Relaxed point defects in Ta2Al4C5 (R-3m)

Each is one defect in a periodic cell, named by the atoms that it adds and removes. Nearby atoms may have rearranged, and its site needn't be the most stable one. Unless it was free, the lattice is the bulk crystal's, which may come from another functional.

One interstitial F atom (Al28C35FTa14), relaxed in r2SCAN with the lattice free:
78
Lattice="-8.1649 -2.8284 0 14.6968 -2.8284 0 24.4948 -4.714 13.4452" pbc="T T T"
C 6.529 -5.654 0.011
C -4.894 -2.822 0.006
C -1.621 -2.828 0.011
C 1.629 -2.835 0.006
C 4.91 -2.836 0.006
C 8.169 -2.831 0
C 11.434 -2.839 0.011
Ta -3.264 -3.771 1.215
Ta 0.013 -3.772 1.209
Ta 3.273 -3.774 1.215
Ta 6.53 -3.767 1.209
Ta 9.799 -3.783 1.209
Ta 13.068 -3.774 1.212
Ta 1.636 -0.948 1.215
C 4.902 -4.717 2.588
C 8.165 -4.715 2.585
C 11.436 -4.718 2.588
C 14.701 -4.715 2.588
C 3.27 -1.888 2.586
C 6.54 -1.886 2.585
C 9.802 -1.893 2.585
Al 9.796 -5.66 3.51
Al 13.07 -5.657 3.519
Al 16.338 -5.664 3.51
Al 4.905 -2.825 3.51
Al 8.169 -2.831 3.513
Al 11.436 -2.834 3.519
Al 14.698 -2.83 3.519
C 9.785 -5.663 5.419
C 13.071 -5.655 5.433
C 16.346 -5.672 5.419
C 19.605 -5.642 5.419
C 8.169 -2.831 5.433
C 11.437 -2.836 5.433
C 14.695 -2.83 5.433
Al 4.9 -4.697 5.793
Al 8.162 -4.714 5.771
Al 11.42 -4.729 5.793
Al 14.72 -4.724 5.793
Al 17.967 -4.717 5.76
Al 21.238 -4.712 5.771
Al 24.5 -4.724 5.771
Al 9.774 -5.671 7.623
Al 13.072 -5.655 7.606
Al 16.357 -5.678 7.623
Al 22.866 -5.659 7.641
Al 26.133 -5.665 7.606
Al 19.604 -5.63 7.623
Al 14.695 -2.83 7.606
C 19.596 -7.499 7.934
C 11.397 -4.743 7.934
C 14.743 -4.736 7.934
C 22.854 -7.543 7.989
C 17.967 -4.717 7.988
C 21.241 -4.708 7.989
C 24.502 -4.728 7.989
F 27.765 -6.602 9.525
Al 19.595 -7.59 9.892
Al 16.322 -7.53 9.917
Al 22.885 -7.542 9.917
Al 26.173 -7.526 9.892
Al 14.664 -4.69 9.892
Al 17.967 -4.717 9.916
Al 21.226 -4.734 9.917
C 27.764 -8.583 10.94
C 24.516 -8.483 10.856
C 21.316 -8.441 10.94
C 19.596 -5.677 10.856
C 22.866 -5.659 10.863
C 16.321 -5.647 10.856
C 26.05 -5.611 10.94
Ta 26.146 -9.43 12.238
Ta 29.381 -9.426 12.233
Ta 17.96 -6.615 12.239
Ta 21.237 -6.619 12.233
Ta 24.511 -6.59 12.233
Ta 31.023 -6.59 12.238
Ta 27.765 -6.602 12.319
